Relaxed structures from a DFT study of the aqueous cleavage of the Si-O bond of Si(OH)3-OSiH3 (a cluster model of SiO2) by HF2⁻; 4 further explicit waters

They can include metastable forms and fragments. Learned potentials proposed many of the starting structures.

The reactants' complex (2 F, 15 H, 8 O and 2 Si atoms, charge -1, singlet), relaxed in B3LYP-D4 in a continuum of water:
27
pbc="F F F"
O 1.739 1.095 -0.42
Si 0.325 0.773 -1.168
O 0.331 -0.651 -1.958
O -0.918 0.824 -0.093
O 0.084 1.921 -2.297
Si -0.772 3.266 -2.703
F 0.679 -1.265 2.852
F 1.209 -2.667 -0.608
O -0.395 -2.718 1.225
O -2.45 -1.38 0.326
O -0.373 1.083 2.475
O 2.604 -1.005 1
H 2.117 0.364 0.149
H 0.658 -1.46 -1.467
H -0.699 0.989 0.873
H -2.195 2.914 -2.93
H -0.19 3.815 -3.949
H -0.684 4.277 -1.622
H -2.795 -1.744 -0.505
H 0.041 -2.098 1.96
H 0.283 -2.741 0.422
H -1.225 -2.246 0.886
H -1.975 -0.548 0.074
H 0.311 1.746 2.649
H 0.055 0.203 2.673
H 1.986 -1.057 1.769
H 2.25 -1.691 0.386

The products' complex (2 F, 15 H, 8 O and 2 Si atoms, charge -1, singlet), relaxed in B3LYP-D4 in a continuum of water:
27
pbc="F F F"
O -0.177 -0.295 -1.882
Si -0.218 1.317 -1.72
O -1.675 1.968 -1.452
O 0.855 1.856 -0.619
O 2.545 0.014 0.273
Si 3.27 -1.056 -0.757
F 0.203 1.869 -3.175
F 0.95 -0.779 2.024
O -3.207 -1.255 0.762
O -2.687 1.457 0.937
O -0.186 1.61 2.099
O -0.574 -1.824 0.262
H -0.317 -0.884 -1.088
H -2.105 1.801 -0.557
H 1.564 1.218 -0.326
H 2.46 -2.292 -0.897
H 3.403 -0.385 -2.072
H 4.622 -1.427 -0.265
H 1.945 -0.337 1.022
H -3.703 -1.461 -0.045
H -2.279 -1.538 0.572
H -2.934 0.502 0.898
H -1.852 1.481 1.466
H 0.207 0.7 2.151
H 0.184 1.955 1.264
H -0.311 -2.748 0.132
H 0.019 -1.466 0.993

An intermediate (2 F, 15 H, 8 O and 2 Si atoms, charge -1, singlet), relaxed in B3LYP-D4 in a continuum of water:
27
pbc="F F F"
O 1.136 0.124 -1.045
Si 1.097 -0.56 0.498
O 2.405 -1.442 1.053
O -0.206 -0.265 1.549
O 0.308 -2.004 -0.113
Si 0.677 -3.594 -0.162
F -2.526 1.534 -0.778
F 1.794 0.918 1.091
O -1.555 1.958 1.33
O -2.178 -1.169 -1.251
O 0.575 3.365 0.63
O -0.172 2.419 -1.869
H 0.823 -0.5 -1.716
H 3.089 -0.912 1.487
H -0.859 -0.981 1.521
H 0.839 -4.176 1.197
H -0.446 -4.298 -0.835
H 1.919 -3.86 -0.934
H 0.365 3.22 -0.324
H -1.051 1.101 1.507
H -2.059 1.771 0.321
H -2.251 -0.209 -1.061
H -1.326 -1.453 -0.861
H 1.152 2.603 0.845
H -0.818 2.621 1.147
H 0.351 1.619 -1.629
H -1.084 2.17 -1.601
